Relaxed structures: Pm-3m TmMg(100) on Fm-3m TiN(100)

5 cells of TmMg(100) on 8 of TiN(100), with [02-1] along [001]; the film is strained by +1.3% and +1.3% in the plane and −1.5% along its normal. The learned potential PET-MAD placed the film on the substrate, for up to three pairs of terminations. DFT then relaxed up to 6 Å on each side of the interface, with the rest of the substrate held and the rest of the film rigid, and the same atoms of each slab alone.

The interface (20 Mg, 48 N, 48 Ti and 20 Tm atoms), relaxed in r2SCAN+rVV10:
136
Lattice="5.9858 5.9858 0 -5.9858 5.9858 0 0 0 40.32" pbc="T T F"
N -2.991 2.993 6.924
N 0.001 2.993 6.924
N -5.984 5.985 6.924
N -2.992 5.985 6.924
N 0.001 5.985 6.924
N 2.994 5.985 6.924
N -2.992 8.978 6.924
N 0.001 8.978 6.924
Ti -1.496 4.487 7.107
Ti 1.496 4.487 7.107
Ti -4.489 7.48 7.107
Ti -1.496 7.48 7.107
Ti 1.496 7.48 7.107
Ti 4.489 7.48 7.107
Ti -1.496 10.473 7.107
Ti 1.496 10.473 7.107
Ti -0.002 2.991 9.108
Ti 2.991 2.991 9.108
N -1.497 4.488 9.088
N 1.496 4.488 9.088
Ti -2.995 5.984 9.108
Ti -0.002 5.984 9.108
Ti 2.991 5.984 9.108
Ti 5.984 5.984 9.108
N -4.49 7.481 9.088
N -1.497 7.481 9.088
N 1.496 7.481 9.088
N 4.489 7.481 9.088
Ti -0.002 8.977 9.108
Ti 2.991 8.977 9.108
N -1.497 10.473 9.088
N 1.496 10.473 9.088
Ti 1.494 1.496 11.188
N -0.001 2.992 11.217
N 2.992 2.992 11.217
Ti -1.499 4.489 11.188
Ti 1.494 4.489 11.188
Ti 4.487 4.489 11.188
N -2.993 5.984 11.217
N -0.001 5.984 11.217
N 2.992 5.984 11.217
N 5.985 5.984 11.217
Ti -1.499 7.482 11.188
Ti 1.494 7.482 11.188
Ti 4.487 7.482 11.188
N -0.001 8.977 11.217
N 2.992 8.977 11.217
Ti 1.494 10.475 11.188
N 1.493 1.495 13.282
N -4.484 4.489 13.303
N -1.499 4.48 13.312
N 1.49 4.486 13.293
N 4.485 4.489 13.272
Ti -2.997 6.021 13.344
Ti -0.008 6 13.342
Ti 2.999 5.978 13.343
Ti 5.983 5.985 13.335
N -1.497 7.479 13.274
N 1.494 7.488 13.303
N 4.479 7.491 13.307
Ti -2.981 8.961 13.323
Ti -0.03 8.975 13.34
Ti 0.016 2.968 13.353
Ti 2.984 8.977 13.36
Ti 1.47 1.476 15.379
Ti -4.466 4.486 15.449
Ti 1.455 4.492 15.431
Ti 4.478 4.532 15.362
N -2.986 5.982 15.443
N 0.004 5.976 15.441
N 2.976 5.985 15.431
N 5.976 5.989 15.429
Ti -1.456 7.443 15.361
Ti 4.457 7.514 15.441
N -2.99 8.971 15.396
N -0.006 8.996 15.433
N -3.005 3.005 15.487
N -0.002 2.982 15.463
Ti -1.499 4.462 15.463
Ti 1.508 7.495 15.453
Ti 2.972 5.948 17.43
Ti -0.003 5.976 17.448
Ti 5.955 5.975 17.414
Ti -2.938 8.911 17.352
Ti -0.104 9.059 17.431
Ti 0.062 2.914 17.506
Ti -2.955 6.076 17.463
Ti 2.942 9.018 17.542
N 1.53 4.442 17.597
N 4.441 4.492 17.551
N -4.462 7.464 17.593
N -1.469 7.5 17.556
N 1.447 7.502 17.642
N -4.516 4.541 17.668
N -1.479 4.493 17.668
N 4.467 7.46 17.675
Tm 2 4.178 19.809
Tm -4.551 5.142 19.931
Tm 0.926 7.564 19.885
Tm -1.265 4.556 19.981
Tm 4.308 7.126 19.964
Mg -2.269 7.185 21.549
Mg -1.027 10.263 21.692
Mg 0.477 2.213 21.849
Mg 2.696 9.1 22.021
Mg 1.586 5.766 22.253
Tm -0.953 4.547 23.644
Tm -4.481 5.668 23.594
Tm 4.075 6.852 23.69
Tm 0.221 8.125 23.733
Tm 2.723 3.268 23.799
Mg 0.316 2.099 25.485
Mg -3.275 3.297 25.485
Mg 1.513 5.691 25.485
Mg -2.078 6.888 25.485
Mg -0.881 10.48 25.485
Tm 2.71 3.297 27.324
Tm -0.881 4.494 27.324
Tm -4.473 5.691 27.324
Tm 3.908 6.888 27.324
Tm 0.316 8.085 27.324
Mg 0.318 2.099 29.199
Mg -3.274 3.296 29.199
Mg 1.515 5.69 29.199
Mg -2.076 6.888 29.199
Mg -0.879 10.479 29.199
Tm 2.71 3.296 31.117
Tm -0.881 4.493 31.117
Tm -4.473 5.69 31.117
Tm 3.907 6.887 31.117
Tm 0.316 8.084 31.117
Mg 0.317 2.097 33.077
Mg -3.274 3.294 33.077
Mg 1.515 5.688 33.077
Mg -2.077 6.885 33.077
Mg -0.88 10.477 33.077

The strained slab of Pm-3m TmMg(100) alone (20 Mg and 20 Tm atoms), relaxed in r2SCAN+rVV10:
40
Lattice="5.9858 5.9858 0 -5.9858 5.9858 0 0 0 26.88" pbc="T T F"
Tm 2.68 3.298 7.132
Tm -0.911 4.494 7.132
Tm -4.503 5.692 7.132
Tm 3.877 6.889 7.133
Tm 0.286 8.086 7.132
Mg 0.286 2.101 8.867
Mg 1.483 5.692 8.867
Mg -2.108 6.889 8.867
Mg 2.68 9.284 8.867
Mg -0.911 10.48 8.867
Tm 2.68 3.298 10.671
Tm -0.911 4.495 10.671
Tm -4.503 5.692 10.671
Tm 3.877 6.889 10.671
Tm 0.286 8.086 10.671
Mg 0.286 2.1 12.477
Mg 1.483 5.692 12.477
Mg -2.108 6.889 12.477
Mg 2.68 9.283 12.477
Mg -0.911 10.48 12.477
Tm 2.68 3.297 14.316
Tm -0.911 4.495 14.316
Tm -4.503 5.692 14.316
Tm 3.877 6.889 14.316
Tm 0.286 8.086 14.316
Mg 0.288 2.1 16.191
Mg 1.485 5.691 16.191
Mg -2.107 6.888 16.191
Mg 2.682 9.283 16.191
Mg -0.91 10.48 16.191
Tm 2.68 3.296 18.11
Tm -0.912 4.494 18.11
Tm -4.503 5.691 18.11
Tm 3.877 6.888 18.11
Tm 0.286 8.085 18.11
Mg 0.287 2.098 20.069
Mg 1.484 5.689 20.069
Mg -2.107 6.886 20.069
Mg 2.682 9.28 20.069
Mg -0.91 10.478 20.069

The interface (20 Mg, 48 N, 48 Ti and 20 Tm atoms), relaxed in r2SCAN+rVV10:
136
Lattice="5.9858 5.9858 0 -5.9858 5.9858 0 0 0 40.32" pbc="T T F"
N -2.991 2.993 7.107
N 0.001 2.993 7.107
N -5.984 5.985 7.107
N -2.992 5.985 7.107
N 0.001 5.985 7.107
N 2.994 5.985 7.107
N -2.992 8.978 7.107
N 0.001 8.978 7.107
Ti -1.496 4.487 7.289
Ti 1.496 4.487 7.289
Ti -4.489 7.48 7.289
Ti -1.496 7.48 7.289
Ti 1.496 7.48 7.289
Ti 4.489 7.48 7.289
Ti -1.496 10.473 7.289
Ti 1.496 10.473 7.289
Ti -0.002 2.991 9.29
Ti 2.991 2.991 9.29
N -1.497 4.488 9.27
N 1.496 4.488 9.27
Ti -2.995 5.984 9.29
Ti -0.002 5.984 9.29
Ti 2.991 5.984 9.29
Ti 5.984 5.984 9.29
N -4.49 7.481 9.27
N -1.497 7.481 9.27
N 1.496 7.481 9.27
N 4.489 7.481 9.27
Ti -0.002 8.977 9.29
Ti 2.991 8.977 9.29
N -1.497 10.473 9.27
N 1.496 10.473 9.27
Ti 1.494 1.496 11.37
N -0.001 2.992 11.4
N 2.992 2.992 11.4
Ti -1.499 4.489 11.37
Ti 1.494 4.489 11.37
Ti 4.487 4.489 11.37
N -2.993 5.984 11.4
N -0.001 5.984 11.4
N 2.992 5.984 11.4
N 5.985 5.984 11.4
Ti -1.499 7.482 11.37
Ti 1.494 7.482 11.37
Ti 4.487 7.482 11.37
N -0.001 8.977 11.4
N 2.992 8.977 11.4
Ti 1.494 10.475 11.37
N -1.496 1.496 13.461
Ti -0.012 2.985 13.523
N -4.489 4.496 13.482
N -1.501 4.494 13.483
N 1.494 4.488 13.475
N 4.489 4.491 13.463
Ti -2.994 5.984 13.532
Ti 0.01 5.994 13.521
Ti 3.002 5.995 13.506
Ti 5.959 5.984 13.518
N -4.487 7.478 13.487
N -1.502 7.473 13.485
N 1.493 7.479 13.459
Ti -2.979 8.991 13.524
Ti -0.005 8.976 13.513
Ti 2.991 8.956 13.518
N -0.004 0.005 15.625
Ti -1.473 1.536 15.555
N 0.002 2.995 15.627
Ti 1.489 4.445 15.603
Ti -4.487 4.502 15.618
Ti -1.511 4.489 15.624
N 0.002 5.974 15.614
N 2.995 5.987 15.596
Ti -4.464 7.494 15.627
Ti -1.525 7.47 15.619
Ti 1.464 7.498 15.556
N -2.987 8.981 15.64
N -0.002 8.977 15.624
N 2.976 8.978 15.622
Ti -1.485 10.44 15.566
N -3.002 5.978 15.653
Ti -0.03 2.969 17.646
Ti 0.059 5.995 17.612
Ti 3.042 6.037 17.569
Ti 5.913 6.004 17.634
Ti 2.931 8.902 17.629
N 1.517 4.51 17.743
N 4.493 4.509 17.721
Ti -3.021 5.947 17.704
N 1.497 7.464 17.704
N 4.474 7.487 17.724
Ti -2.931 9.035 17.674
Ti -0.003 8.964 17.651
N 1.498 1.517 17.789
N -1.512 4.458 17.792
N -1.476 7.452 17.798
N 1.451 10.475 17.793
Mg 1.723 4.824 19.813
Mg -1.679 4.028 19.947
Mg 1.587 1.766 19.987
Mg -1.221 7.187 19.985
Mg 0.989 10.524 19.962
Tm 1.54 7.939 21.724
Tm -0.879 1.003 21.862
Tm -2.095 9.453 21.916
Tm -3.196 5.767 22.169
Tm 0.246 4.525 22.305
Mg 0.34 10.482 23.731
Mg 1.538 2.122 23.812
Mg -2.166 3.254 23.8
Mg 2.75 5.79 23.816
Mg -0.852 7.081 23.794
Tm -0.875 0.958 25.592
Tm 0.322 4.55 25.592
Tm -3.269 5.747 25.592
Tm 1.519 8.141 25.592
Tm -2.072 9.339 25.592
Mg 1.519 2.156 27.432
Mg -2.072 3.353 27.432
Mg 2.716 5.747 27.432
Mg -0.875 6.944 27.432
Mg 0.322 10.536 27.432
Tm -0.879 0.959 29.347
Tm 0.318 4.551 29.347
Tm -3.274 5.748 29.347
Tm 1.515 8.142 29.347
Tm -2.077 9.339 29.347
Mg 1.52 2.158 31.247
Mg -2.071 3.355 31.247
Mg 2.717 5.75 31.247
Mg -0.874 6.947 31.247
Mg 0.323 10.538 31.247
Tm -0.875 0.959 33.089
Tm 0.322 4.55 33.089
Tm -3.269 5.747 33.089
Tm 1.519 8.142 33.089
Tm -2.072 9.339 33.089

The strained slab of Pm-3m TmMg(100) alone (20 Mg and 20 Tm atoms), relaxed in r2SCAN+rVV10:
40
Lattice="5.9858 5.9858 0 -5.9858 5.9858 0 0 0 26.88" pbc="T T F"
Mg 1.514 2.138 6.985
Mg -2.08 3.334 6.987
Mg 2.711 5.741 6.985
Mg -0.879 6.929 6.985
Mg 0.323 10.523 6.985
Tm -0.878 0.943 8.947
Tm 0.319 4.535 8.946
Tm -3.273 5.734 8.947
Tm 1.513 8.127 8.948
Tm -2.077 9.326 8.945
Mg 1.515 2.142 10.778
Mg -2.076 3.338 10.778
Mg 2.712 5.733 10.779
Mg -0.88 6.93 10.778
Mg 0.318 10.522 10.779
Tm -0.879 0.944 12.575
Tm 0.318 4.536 12.575
Tm -3.274 5.733 12.575
Tm 1.515 8.127 12.575
Tm -2.077 9.325 12.575
Mg 1.515 2.142 14.414
Mg -2.077 3.339 14.414
Mg 2.712 5.733 14.414
Mg -0.879 6.93 14.414
Mg 0.318 10.522 14.414
Tm -0.884 0.945 16.33
Tm 0.313 4.537 16.33
Tm -3.278 5.734 16.33
Tm 1.51 8.128 16.33
Tm -2.081 9.325 16.33
Mg 1.516 2.144 18.229
Mg -2.075 3.341 18.229
Mg 2.713 5.736 18.229
Mg -0.878 6.933 18.229
Mg 0.319 10.524 18.229
Tm -0.879 0.945 20.072
Tm 0.318 4.536 20.072
Tm -3.274 5.733 20.072
Tm 1.515 8.127 20.072
Tm -2.077 9.325 20.072
